Relaxed structures from a DFT study of the aqueous cleavage of the Si-Si bond of SiHF2-SiH3 (a cluster model of silicon) by water; 3 further explicit waters

They can include metastable forms and fragments. Learned potentials proposed many of the starting structures.

The reactants' complex (2 F, 12 H, 4 O and 2 Si atoms, singlet), relaxed in B3LYP-D4 in a continuum of water:
20
pbc="F F F"
F -0.218 -3.659 0.591
Si -0.5 -2.122 0.087
F 0.96 -1.457 0.341
Si -2.143 -1.273 1.524
O 2.659 1.728 -0.234
O 0.289 1.994 1.139
O -0.842 0.321 -0.751
O 1.283 0.701 -2.368
H -0.725 -2.289 -1.358
H -3.275 -0.741 0.725
H -1.557 -0.187 2.347
H -2.644 -2.346 2.422
H 1.864 1.881 0.335
H 3.043 2.607 -0.376
H 0.261 1.53 1.989
H -0.229 1.423 0.523
H -1.673 0.517 -1.212
H -0.121 0.444 -1.426
H 1.876 1.066 -1.663
H 1.691 -0.136 -2.636

The products' complex (2 F, 12 H, 4 O and 2 Si atoms, singlet), relaxed in B3LYP-D4 in a continuum of water:
20
pbc="F F F"
F 2.292 3.036 -0.706
Si 1.828 1.563 -1.161
F 1.053 1.829 -2.545
Si -0.7 -1.561 -1.864
O 0.87 0.892 -0.072
O 1.097 -1.1 1.878
O -1.481 1.501 0.724
O -1.513 -0.508 2.54
H 3.013 0.753 -1.416
H -0.759 -1.998 -0.449
H -1.327 -2.598 -2.722
H 0.713 -1.384 -2.277
H 1.142 -0.459 1.135
H -0.076 1.19 0.193
H -0.575 -0.788 2.393
H 1.159 -1.971 1.458
H -1.435 -0.285 -2.028
H -2.146 1.317 0.043
H -1.602 0.793 1.412
H -1.552 -0.221 3.465

An intermediate (2 F, 12 H, 4 O and 2 Si atoms, singlet), relaxed in B3LYP-D4 in a continuum of water:
20
pbc="F F F"
F 2.653 0.461 -1.557
Si 1.966 0.632 0.045
F 1.29 0.759 1.682
Si 0.251 1.968 -0.863
O -1.166 -0.042 2.379
O 1.689 -1.058 0.126
O -1.991 -1.547 -1.554
O -0.687 -1.869 0.654
H 3.259 1.14 0.565
H -0.77 2.435 0.117
H 0.805 3.183 -1.529
H -0.48 1.209 -1.921
H -1.837 0.603 2.103
H -0.298 0.396 2.214
H 2.015 -1.527 -0.659
H 0.281 -1.596 0.437
H -1.793 -0.673 -1.933
H -2.956 -1.563 -1.451
H -1.001 -1.175 1.346
H -1.23 -1.735 -0.199

An intermediate (2 F, 12 H, 4 O and 2 Si atoms, singlet), relaxed in B3LYP-D4 in a continuum of water:
20
pbc="F F F"
F -0.15 1.427 1.504
Si 0.06 2.083 0.009
F -0.125 3.672 0.566
Si -1.791 2.091 -1.434
O 0.372 0.195 -0.647
O 2.64 -0.921 0.14
O -1.23 -1.767 0.31
O 1.119 -2.714 1.528
H 1.467 2.261 -0.397
H -2.542 0.81 -1.357
H -2.73 3.206 -1.137
H -1.314 2.254 -2.836
H -0.28 -0.494 -0.349
H 0.249 -2.492 1.127
H 1.272 -0.172 -0.389
H 3.128 -0.363 0.766
H -1.929 -1.474 0.916
H -1.677 -2.335 -0.338
H 1.261 -3.651 1.325
H 2.201 -1.615 0.694
